Relaxed structures: P21/c LaTaO4(001) on Fd-3m Si(100)

2 cells of LaTaO4(001) on 6 of Si(100), with [100] along [011]; the film is strained by +3.6% and +0.8% in the plane and −1.4% along its normal. The learned potential PET-MAD placed the film on the substrate, for up to three pairs of terminations. DFT then relaxed up to 6 Å on each side of the interface, with the rest of the substrate held and the rest of the film rigid, and the same atoms of each slab alone.

The interface (12 H, 20 La, 80 O, 102 Si and 20 Ta atoms), relaxed in r2SCAN+rVV10:
234
Lattice="7.6806 0 0 0 11.5209 0 0 0 56" pbc="T T F"
H 1.923 1.66 6.784
H 5.763 1.66 6.784
H 1.923 5.5 6.784
H 5.763 5.5 6.784
H 1.923 9.34 6.784
H 5.763 9.34 6.784
H 1.915 3.691 7.934
H 5.755 3.691 7.934
H 1.915 7.531 7.934
H 5.755 7.531 7.934
H 1.915 11.371 7.934
H 5.755 11.371 7.934
Si 1.92 2.223 8.158
Si 5.76 2.223 8.158
Si 1.92 6.063 8.158
Si 5.76 6.063 8.158
Si 1.92 9.904 8.158
Si 5.76 9.904 8.158
Si 3.839 1.896 9.449
Si 7.679 1.896 9.449
Si 3.839 5.736 9.449
Si 7.679 5.736 9.449
Si 3.839 9.576 9.449
Si 7.679 9.576 9.449
Si 0 3.818 10.806
Si 3.841 3.818 10.806
Si 0 7.658 10.806
Si 3.841 7.658 10.806
Si 0 11.498 10.806
Si 3.841 11.498 10.806
Si 1.92 0.002 12.162
Si 5.76 0.002 12.162
Si 1.92 3.842 12.162
Si 5.76 3.842 12.162
Si 1.92 7.683 12.162
Si 5.76 7.683 12.162
Si 1.92 1.92 13.516
Si 5.76 1.92 13.516
Si 1.92 5.76 13.516
Si 5.76 5.76 13.516
Si 1.92 9.601 13.516
Si 5.76 9.601 13.516
Si 0 1.92 14.874
Si 3.84 1.92 14.874
Si 0 5.76 14.874
Si 3.84 5.76 14.874
Si 0 9.601 14.874
Si 3.84 9.601 14.874
Si 0 0 16.232
Si 3.84 0 16.232
Si 0 3.84 16.232
Si 3.84 3.84 16.232
Si 0 7.681 16.232
Si 3.84 7.681 16.232
Si 1.92 0 17.589
Si 5.76 0 17.589
Si 1.92 3.84 17.589
Si 5.76 3.84 17.589
Si 1.92 7.681 17.589
Si 5.76 7.681 17.589
Si 1.92 1.92 18.947
Si 5.76 1.92 18.947
Si 1.92 5.76 18.947
Si 5.76 5.76 18.947
Si 1.92 9.601 18.947
Si 5.76 9.601 18.947
Si 0 1.92 20.305
Si 3.84 1.92 20.305
Si 0 5.76 20.305
Si 3.84 5.76 20.305
Si 0 9.601 20.305
Si 3.84 9.601 20.305
Si 0 0 21.663
Si 3.84 0 21.663
Si 0 3.84 21.663
Si 3.84 3.84 21.663
Si 0 7.681 21.663
Si 3.84 7.681 21.663
Si 1.92 0 23.02
Si 5.76 0 23.02
Si 1.92 3.84 23.02
Si 5.76 3.84 23.02
Si 1.92 7.681 23.02
Si 5.76 7.681 23.02
Si 1.92 1.92 24.378
Si 5.76 1.92 24.378
Si 1.92 5.76 24.378
Si 5.76 5.76 24.378
Si 1.92 9.601 24.378
Si 5.76 9.601 24.378
Si 0 1.898 25.656
Si 7.651 5.766 25.709
Si 0.005 9.615 25.687
Si 3.849 1.909 25.794
Si 3.864 5.778 25.813
Si 3.844 9.599 25.807
Si 0.061 0.018 27.016
Si 7.566 3.786 26.962
Si 7.628 7.716 27.011
Si 3.863 0.002 27.221
Si 3.864 3.823 27.177
Si 3.898 7.705 27.238
Si 1.782 3.833 28.267
Si 1.827 7.613 28.38
Si 5.913 11.516 28.437
Si 5.813 3.808 28.572
Si 5.89 7.785 28.606
Si 1.866 11.519 28.574
Si 1.228 5.669 29.566
Si 1.184 2.071 29.682
Si 6.544 5.766 29.674
Si 1.161 9.459 29.673
Si 6.42 1.833 29.819
Si 6.488 9.769 29.907
O 1.909 2.401 31.166
O 1.738 9.3 31.268
O 5.889 1.363 31.376
La 3.294 5.825 31.702
La 2.908 11.484 31.718
O 5.291 7.113 32.049
O 5.09 4.509 32.318
Ta 6.603 5.735 32.334
O 0.53 6.884 32.451
Ta 6.596 11.319 32.497
O 4.83 10.603 32.619
O 0.637 0.745 32.685
O 7.552 3.91 32.778
Ta 1.371 2.766 33.079
Ta 1.304 8.582 33.145
O 7.269 9.618 33.124
O 3.057 1.575 33.42
O 2.523 4.254 33.418
O 2.894 7.397 33.39
O 2.398 10.074 33.652
La 4.987 2.805 33.877
La 4.965 8.529 33.895
O 6.182 0.666 34.239
O 6.298 6.329 34.31
O 0.934 2.454 34.965
O 0.902 8.162 35.013
La 2.213 0.192 35.366
La 2.19 5.921 35.361
O 4.627 4.431 35.594
O 4.633 10.211 35.634
O 4.179 7.097 35.922
O 4.201 1.357 35.974
Ta 5.785 0.129 36.148
Ta 5.804 5.892 36.124
O 7.452 4.797 36.233
O 7.439 10.573 36.192
O 6.552 1.933 36.811
O 6.552 7.694 36.811
Ta 0.519 3.009 36.876
Ta 0.519 8.77 36.876
O 2.122 4.247 37.095
O 2.122 10.007 37.095
O 1.683 1.573 37.388
O 1.683 7.333 37.388
La 4.12 3.068 37.662
La 4.12 8.828 37.662
O 5.396 5.314 38.013
O 5.396 11.075 38.013
O 0.132 3.434 38.777
O 0.132 9.194 38.777
La 1.412 5.672 39.127
La 1.412 11.432 39.127
O 3.833 1.406 39.4
O 3.833 7.166 39.4
O 3.406 4.489 39.69
O 3.406 10.249 39.69
Ta 5.007 5.735 39.911
Ta 5.007 11.495 39.911
O 6.649 1.052 39.979
O 6.649 6.813 39.979
Ta 7.401 2.867 40.644
O 5.754 3.916 40.577
Ta 7.401 8.628 40.644
O 5.754 9.676 40.577
O 1.326 1.618 40.864
O 1.326 7.378 40.864
O 0.92 4.291 41.158
O 0.92 10.051 41.158
La 3.327 2.775 41.433
La 3.327 8.536 41.433
O 4.627 0.563 41.781
O 4.627 6.324 41.781
O 7.017 2.423 42.543
O 7.017 8.184 42.543
La 0.637 0.206 42.89
La 0.637 5.967 42.89
O 3.063 4.446 43.169
O 3.063 10.207 43.169
O 2.635 1.358 43.458
O 2.635 7.118 43.458
Ta 4.251 0.119 43.679
O 5.898 4.83 43.749
Ta 4.251 5.879 43.679
O 5.898 10.591 43.749
O 4.969 1.995 44.319
Ta 6.648 3.002 44.343
O 4.969 7.755 44.319
Ta 6.648 8.762 44.343
O 0.564 4.207 44.615
O 0.564 9.968 44.615
O 0.035 1.537 44.941
O 0.035 7.297 44.941
La 2.639 3.121 45.186
La 2.639 8.881 45.186
O 3.836 5.352 45.535
O 3.836 11.113 45.535
O 6.173 3.573 46.257
O 6.173 9.333 46.257
La 7.591 5.689 46.762
La 7.591 11.449 46.762
O 2.213 1.433 46.912
O 2.213 7.194 46.912
O 1.88 4.428 47.216
O 1.88 10.188 47.216
Ta 3.408 0.017 47.615
O 5.005 1.12 47.581
Ta 3.408 5.777 47.615
O 5.005 6.881 47.581
Ta 5.892 2.938 47.97
Ta 5.892 8.699 47.97
O 7.4 1.674 48.304
O 4.219 3.879 48.298
O 7.4 7.434 48.304
O 4.219 9.64 48.298
O 7.077 4.162 48.734
O 7.077 9.922 48.734
La 1.684 2.729 48.821
La 1.684 8.49 48.821
O 2.785 0.573 49.26
O 2.785 6.334 49.26

The strained slab of P21/c LaTaO4(001) alone (20 La, 80 O and 20 Ta atoms), relaxed in r2SCAN+rVV10:
120
Lattice="7.6806 0 0 0 11.5209 0 0 0 32" pbc="T T F"
O 1.932 3.491 7.02
O 1.932 9.251 7.02
La 3.08 5.595 7.465
La 3.08 11.355 7.465
O 5.346 1.278 7.557
O 5.346 7.039 7.557
O 5.042 4.54 7.947
O 5.042 10.3 7.947
O 0.533 1.005 7.982
O 0.533 6.765 7.982
Ta 6.545 0.051 8.304
Ta 6.545 5.812 8.304
Ta 1.338 2.897 8.667
O 7.414 3.996 8.725
Ta 1.338 8.658 8.667
O 7.414 9.756 8.725
O 2.862 1.555 9.058
O 2.862 7.315 9.058
O 2.542 4.294 9.383
O 2.542 10.055 9.383
La 4.852 2.798 9.516
La 4.852 8.559 9.516
O 6.265 0.681 10.017
O 6.265 6.442 10.017
O 0.904 2.47 10.738
O 0.904 8.231 10.738
La 2.106 0.236 11.091
La 2.106 5.996 11.091
O 4.726 4.404 11.329
O 4.726 10.164 11.329
O 4.181 1.321 11.658
O 4.181 7.082 11.658
Ta 5.78 0.123 11.938
Ta 5.78 5.883 11.938
O 7.462 4.882 11.979
O 7.462 10.642 11.979
O 6.547 1.93 12.536
O 6.547 7.69 12.536
Ta 0.514 3.006 12.6
Ta 0.514 8.766 12.6
O 2.118 4.244 12.819
O 2.118 10.004 12.819
O 1.678 1.569 13.112
O 1.678 7.33 13.112
La 4.115 3.065 13.386
La 4.115 8.825 13.386
O 5.391 5.311 13.737
O 5.391 11.071 13.737
O 0.127 3.43 14.501
O 0.127 9.191 14.501
La 1.407 5.668 14.851
La 1.407 11.429 14.851
O 3.828 1.403 15.124
O 3.828 7.163 15.124
O 3.401 4.486 15.414
O 3.401 10.246 15.414
Ta 5.003 5.731 15.635
Ta 5.003 11.492 15.635
O 6.645 1.049 15.704
O 6.645 6.81 15.704
O 5.75 3.912 16.301
O 5.75 9.673 16.301
Ta 7.396 2.864 16.368
Ta 7.396 8.624 16.368
O 1.321 1.615 16.588
O 1.321 7.375 16.588
O 0.915 4.287 16.882
O 0.915 10.048 16.882
La 3.322 2.772 17.157
La 3.322 8.532 17.157
O 4.622 0.56 17.505
O 4.622 6.321 17.505
O 7.013 2.42 18.267
O 7.013 8.181 18.267
La 0.633 0.203 18.614
La 0.633 5.964 18.614
O 3.058 4.443 18.893
O 3.058 10.203 18.893
O 2.63 1.355 19.182
O 2.63 7.115 19.182
Ta 4.246 0.116 19.403
Ta 4.246 5.876 19.403
O 5.894 4.827 19.473
O 5.894 10.588 19.473
O 4.965 1.991 20.043
O 4.965 7.752 20.043
Ta 6.644 2.998 20.067
Ta 6.644 8.759 20.067
O 0.559 4.204 20.339
O 0.559 9.964 20.339
O 0.03 1.533 20.665
O 0.03 7.294 20.665
La 2.635 3.118 20.91
La 2.635 8.878 20.91
O 3.831 5.349 21.259
O 3.831 11.109 21.259
O 6.168 3.57 21.981
O 6.168 9.33 21.981
La 7.586 5.685 22.486
La 7.586 11.446 22.486
O 2.208 1.43 22.636
O 2.208 7.191 22.636
O 1.875 4.425 22.94
O 1.875 10.185 22.94
Ta 3.404 0.014 23.34
O 5 1.117 23.305
Ta 3.404 5.774 23.34
O 5 6.877 23.305
Ta 5.887 2.935 23.694
Ta 5.887 8.696 23.694
O 7.396 1.671 24.029
O 4.215 3.876 24.022
O 7.396 7.431 24.029
O 4.215 9.637 24.022
La 1.679 2.726 24.545
O 7.072 4.158 24.458
La 1.679 8.486 24.545
O 7.072 9.919 24.458
O 2.78 0.57 24.984
O 2.78 6.33 24.984
